Relaxed surfaces of HfAg2O3 (P31m)

Miller indices refer to the conventional cell with roughly a = 5.7 Å, c = 6.3 Å. A slab's termination, or an adsorbate's site, needn't be the most stable one. Unless it was free, the lattice is the bulk crystal's, which may come from another functional.

A (11-20) slab (32 Ag, 16 Hf and 48 O atoms), relaxed in r2SCAN with the first 36 atoms held:
96
Lattice="9.9367 0 0 0 12.7826 0 0 0 26.474" pbc="T T F"
O 0 4.272 11.238
O 0 10.663 11.238
Hf 1.656 3.05 11.815
Hf 8.281 3.05 11.815
Ag 4.968 4.831 11.815
Ag 0 6.293 11.841
Hf 1.656 9.441 11.815
Hf 8.281 9.441 11.815
Ag 4.968 11.223 11.815
Ag 0 12.684 11.841
O 0 1.941 12.303
O 0 8.332 12.303
O 2.907 1.941 13.006
O 7.03 1.941 13.006
O 2.907 8.332 13.006
O 7.03 8.332 13.006
Ag 2.506 6.293 13.237
Ag 7.43 6.293 13.237
Ag 2.506 12.684 13.237
Ag 7.43 12.684 13.237
O 1.984 4.272 13.538
O 7.952 4.272 13.538
O 1.984 10.663 13.538
O 7.952 10.663 13.538
O 4.968 4.272 14.107
O 4.968 10.663 14.107
Hf 3.312 3.05 14.684
Hf 6.624 3.05 14.684
Ag 0 4.831 14.684
Ag 4.968 6.293 14.709
Hf 3.312 9.441 14.684
Hf 6.624 9.441 14.684
Ag 0 11.223 14.684
Ag 4.968 12.684 14.709
O 4.968 1.941 15.172
O 4.968 8.332 15.172
O 2.134 2.355 7.536
O 7.803 2.355 7.536
Ag 2.075 0.158 7.631
Ag 7.862 0.158 7.631
Ag 0 2.312 7.588
O 2.091 10.751 7.824
O 7.846 10.751 7.824
Ag 0 10.782 7.933
O 4.968 4.247 8.346
Ag 4.968 6.316 8.612
O 4.968 10.818 8.598
O 4.968 8.392 8.709
Ag 4.968 0.001 8.865
Hf 3.328 3.055 8.955
Hf 6.609 3.055 8.955
Hf 3.299 9.695 8.969
Hf 6.637 9.695 8.969
O 4.968 1.951 9.32
O 2.149 8.392 10.056
O 7.787 8.392 10.056
O 2.226 1.907 10.247
O 7.711 1.907 10.247
Ag 2.566 6.363 10.31
Ag 7.371 6.363 10.31
Ag 2.559 12.669 10.429
Ag 7.378 12.669 10.429
O 2.933 4.309 10.545
O 7.004 4.309 10.545
O 3.055 10.649 10.741
O 6.882 10.649 10.741
O 1.885 8.297 15.719
O 8.052 8.297 15.719
Ag 2.277 6.291 16.015
Ag 7.66 6.291 16.015
O 2.273 1.852 16.102
O 7.664 1.852 16.102
O 2.701 4.307 16.189
O 7.235 4.307 16.189
Ag 2.496 12.575 16.219
Ag 7.441 12.575 16.219
O 2.868 10.545 16.429
O 7.069 10.545 16.429
O 0 4.276 17.069
O 0 10.596 17.323
Hf 1.668 9.216 17.445
Hf 8.269 9.216 17.445
Hf 1.662 3.137 17.525
Hf 8.275 3.137 17.525
Ag 0 12.687 17.646
Ag 0 6.213 17.793
O 0 1.976 18.11
O 0 8.221 18.108
Ag 4.968 8.177 18.537
O 2.897 8.19 18.613
O 7.04 8.19 18.613
Ag 2.901 6.027 18.822
Ag 7.036 6.027 18.822
O 2.841 3.844 18.945
O 7.095 3.844 18.945
Ag 4.968 3.88 18.899

A (10-10) slab (12 Ag, 6 Hf and 18 O atoms), relaxed in r2SCAN:
36
Lattice="5.737 0 0 0 6.3913 0 0 0 29.861" pbc="T T F"
O 4.447 3.939 7.572
O 1.29 1.572 8.137
Ag 3.647 5.659 8.471
Hf 5.729 3.025 8.636
Ag 0.954 6.174 9.099
Ag 2.967 1.813 9.373
O 0.771 4.298 9.926
O 4.828 2.253 10.204
Hf 5.709 3.521 11.755
O 1.674 2.35 12.027
O 4.047 4.694 11.986
Ag 1.398 0.337 12.405
Ag 4.283 0.357 12.384
O 1.156 4.724 12.869
O 4.578 2.378 13.055
Hf 2.842 3.591 13.278
Ag 2.862 0.36 14.93
Ag 0.04 1.617 14.93
O 2.273 2.387 14.93
O 3.312 4.714 14.93
Hf 2.842 3.591 16.583
O 4.578 2.378 16.806
O 1.156 4.724 16.992
Ag 1.398 0.337 17.456
Ag 4.283 0.357 17.477
O 1.674 2.35 17.834
O 4.047 4.694 17.875
Hf 5.709 3.521 18.106
O 4.828 2.253 19.657
O 0.771 4.298 19.935
Ag 2.967 1.813 20.488
Ag 0.954 6.174 20.762
Hf 5.729 3.025 21.225
Ag 3.647 5.659 21.39
O 1.29 1.572 21.724
O 4.447 3.939 22.289

A (11-20) slab (16 Ag, 8 Hf and 24 O atoms), relaxed in r2SCAN with the first 18 atoms held:
48
Lattice="6.3913 0 0 0 9.9367 0 0 0 26.1727" pbc="T T F"
O 2.12 0 10.937
Ag 0.098 0 11.54
Hf 3.342 1.656 11.514
Ag 1.56 4.968 11.514
Hf 3.342 8.281 11.514
O 4.451 0 12.002
O 4.451 2.907 12.704
O 4.451 7.03 12.704
Ag 0.098 2.506 12.936
Ag 0.098 7.43 12.936
O 2.12 1.984 13.237
O 2.12 7.952 13.237
O 2.12 4.968 13.806
Ag 1.56 0 14.383
Hf 3.342 3.312 14.383
Ag 0.098 4.968 14.408
Hf 3.342 6.624 14.383
O 4.451 4.968 14.871
Ag 2.376 0 7.487
O 2.394 2.031 7.453
O 2.394 7.906 7.453
O 4.166 4.968 8.231
Ag 6.15 4.968 8.442
O 1.738 4.968 8.587
Hf 2.98 3.311 8.694
Hf 2.98 6.626 8.694
O 4.351 2.254 9.828
O 4.351 7.683 9.828
Ag 6.37 2.572 10.045
Ag 6.37 7.365 10.045
O 1.985 2.935 10.484
O 1.985 7.001 10.484
O 4.523 2.091 15.561
O 4.523 7.846 15.561
Ag 0.151 2.457 15.873
Ag 0.151 7.479 15.873
O 2.158 2.935 16.101
O 2.158 7.002 16.101
O 2.138 0 16.99
Ag 1.43 4.968 17.119
Hf 3.448 1.644 17.207
Hf 3.448 8.292 17.207
Ag 0.163 0 17.385
O 4.571 0 17.67
Ag 5.686 3.621 18.314
Ag 5.686 6.316 18.314
O 3.793 2.794 18.66
O 3.793 7.143 18.66

A (11-21) slab (32 Ag, 16 Hf and 48 O atoms), relaxed in r2SCAN with the first 40 atoms held:
96
Lattice="8.5885 0 0 -2.9082 16.2105 0 0 0 25.468" pbc="T T F"
O 0.498 2.786 10.838
O 5.634 7.654 10.838
O 3.338 10.891 10.838
O -0.115 15.759 10.838
Ag 4.7 0.261 11.391
Hf 7.026 2.952 11.383
O 5.079 3.602 11.374
Ag 1.8 4.349 11.391
O 7.17 5.085 11.357
Hf 5.11 5.654 11.383
Ag -1.048 8.366 11.391
Hf 1.277 11.058 11.383
O -0.669 11.708 11.374
Ag 4.64 12.455 11.391
O 1.422 13.19 11.357
Hf -0.639 13.759 11.383
O 6.526 1.065 12.015
O 3.163 5.807 12.015
O 0.778 9.17 12.015
O 6.003 13.912 12.015
Ag 1.679 1.191 12.112
Ag 4.519 9.296 12.112
Ag -0.116 6.009 12.734
Ag 2.724 14.114 12.734
O 7.55 2.921 13.455
O 5.254 6.159 13.455
O 1.801 11.027 13.455
O -0.495 14.264 13.455
O 0.498 0.353 13.974
Hf 7.026 0.922 14
Ag 0.868 3.634 14.008
Hf 3.193 6.326 14
O 1.247 6.975 13.991
Ag 6.557 7.723 14.008
O 3.338 8.458 13.974
Hf 1.277 9.027 14
Ag 3.708 11.739 14.008
Hf -2.555 14.431 14
O 4.087 15.081 13.991
Ag 0.808 15.828 14.008
Ag 4.599 15.391 7.948
O 0.605 0.427 8.041
O 6.941 7.548 8.015
O 3.641 12.169 8.01
O 0.806 4.132 8.072
Ag -0.415 5.856 8.134
O 3.394 8.495 8.142
Ag 2.444 13.854 8.138
O 1.258 15.574 8.068
Ag 5.544 0.904 8.717
Ag 2.628 5.089 8.709
Ag -0.142 8.934 8.686
Ag 5.534 12.961 8.698
Hf 5.152 7.765 8.843
Hf 3.26 10.37 8.848
Hf 0.468 2.373 8.852
Hf -0.54 15.857 8.858
O 2.405 1.694 9.058
O 5.236 9.82 9.103
O 7.057 2.266 9.368
O 4.479 5.886 9.403
O 1.279 10.382 9.392
O -1.284 14.012 9.355
Ag 3.74 2.68 10.187
Ag 6.591 10.739 10.228
O 5.095 1.119 14.595
O 2.721 4.45 14.625
Ag 6.551 4.653 14.622
O -0.664 9.209 14.587
O 5.579 12.528 14.557
Ag 0.565 12.539 15.031
Ag 1.813 1.245 15.264
Ag 4.602 9.4 15.268
O 7.171 1.529 16.14
O 1.407 9.634 16.129
O -1.922 14.347 16.111
O 3.8 6.261 16.156
O 3.14 2.26 16.401
O 5.962 10.284 16.448
Hf -0.698 9.66 16.531
Hf 6.012 12.329 16.505
Hf 5.051 1.587 16.554
Hf 3.13 4.266 16.579
Ag 0.055 2.951 16.779
Ag 5.643 7.198 16.78
Ag 2.512 7.899 16.765
Ag 2.796 11.225 16.786
Ag 0.01 15.133 16.776
Ag 5.32 15.924 16.759
O -0.587 11.719 16.862
O 5.103 3.662 17.132
O 1.399 4.376 17.43
Ag 6.903 4.916 17.41
O -1.143 7.968 17.409
O 4.335 12.482 17.403
O 1.7 16.175 17.418

A (11-22) slab (40 Ag, 20 Hf and 60 O atoms), relaxed in r2SCAN with the first 42 atoms held:
120
Lattice="9.9367 0 0 0 17.1769 0 0 0 25.7737" pbc="T T F"
O 2.907 7.321 10.825
O 7.03 7.321 10.825
O 2.907 15.91 10.825
O 7.03 15.91 10.825
O 0 1.648 11.067
O 0 10.237 11.067
Ag 2.462 3.733 11.769
Ag 7.475 3.733 11.769
Ag 2.462 12.322 11.769
Ag 7.475 12.322 11.769
Ag 4.968 1.679 11.87
Ag 4.968 10.268 11.87
O 4.968 5.874 12.437
O 4.968 14.463 12.437
O 1.984 0.112 12.778
O 7.952 0.112 12.778
Hf 3.312 7.026 12.814
Hf 6.624 7.026 12.814
O 1.984 8.701 12.778
O 7.952 8.701 12.778
Hf 3.312 15.614 12.814
Hf 6.624 15.614 12.814
Ag 0 2.75 12.865
Ag 0 11.338 12.865
O 2.062 5.405 12.959
O 7.875 5.405 12.959
O 2.062 13.994 12.959
O 7.875 13.994 12.959
O 4.968 8.321 13.201
O 4.968 16.909 13.201
Ag 2.506 1.817 13.904
Ag 7.43 1.817 13.904
Ag 2.506 10.406 13.904
Ag 7.43 10.406 13.904
Ag 0 8.352 14.004
Ag 0 16.94 14.004
O 0 3.958 14.571
O 0 12.547 14.571
O 2.984 6.784 14.913
O 6.953 6.784 14.913
O 2.984 15.373 14.913
O 6.953 15.373 14.913
Ag 2.145 7.478 7.756
O 4.968 10.074 7.812
O 4.955 1.251 8.21
Ag 9.257 7.357 8.258
O 2.114 12.446 8.319
O 7.867 12.385 8.332
O 7.841 3.934 8.432
O 2.069 3.957 8.439
Ag 0.02 12.309 8.384
Ag 9.916 4.07 8.585
O 2.044 0.8 8.748
O 7.872 0.787 8.75
O 7.955 9.258 8.698
O 2.021 9.356 8.686
Hf 6.633 10.827 8.683
Hf 3.389 10.935 8.716
Hf 3.3 2.331 8.794
Hf 6.625 2.329 8.796
Ag 0 14.923 8.777
O 4.96 3.597 9.103
O 5.022 12.088 9.229
Ag 7.385 14.149 9.528
Ag 2.563 14.181 9.533
Ag 2.454 5.612 9.643
Ag 7.443 5.65 9.577
Ag 4.98 16.654 9.69
O 9.936 16.351 10.314
O 0.022 7.678 10.439
Hf 1.6 0.367 10.642
Hf 8.332 0.367 10.64
Hf 1.622 8.979 10.72
Hf 8.305 8.964 10.706
O 6.904 10.542 10.685
O 3.042 10.557 10.689
O 3.045 2.004 10.761
O 6.889 2.002 10.765
Ag 4.972 4.742 10.753
Ag 4.978 13.269 10.831
Ag 9.928 5.556 11.452
O 3.051 3.575 14.939
O 6.96 3.572 14.942
O 6.887 12.137 14.91
O 3.028 12.152 14.906
Ag 4.986 0.691 15.03
Hf 1.629 5.198 15.029
Hf 8.34 5.205 14.996
Ag 4.946 9.317 15.003
Hf 1.614 13.793 14.985
Hf 8.314 13.777 14.984
O 0.006 6.443 15.263
O 9.925 15.039 15.251
Ag 4.892 5.874 15.633
Ag 4.967 14.662 15.984
Ag 2.379 8.496 16.115
Ag 7.598 17.044 16.097
Ag 2.427 17.059 16.119
Ag 7.426 8.438 16.188
O 4.999 1.929 16.673
O 4.945 10.453 16.677
Hf 6.653 3.09 16.812
Hf 3.363 3.2 16.844
Hf 3.314 11.768 16.81
Hf 6.582 11.762 16.815
O 2.051 4.778 17.017
O 7.917 13.306 16.991
O 2.025 13.352 16.987
Ag 0.073 1.638 17.136
O 7.911 4.796 17.055
Ag 9.89 10.227 17.104
O 7.941 1.64 17.248
O 2.142 1.676 17.247
O 2.03 10.249 17.228
O 7.806 10.172 17.266
O 4.963 12.876 17.387
O 5.066 4.346 17.46
Ag 0.027 4.493 17.621
Ag 0.005 13.122 17.591
Ag 6.396 6.323 17.847
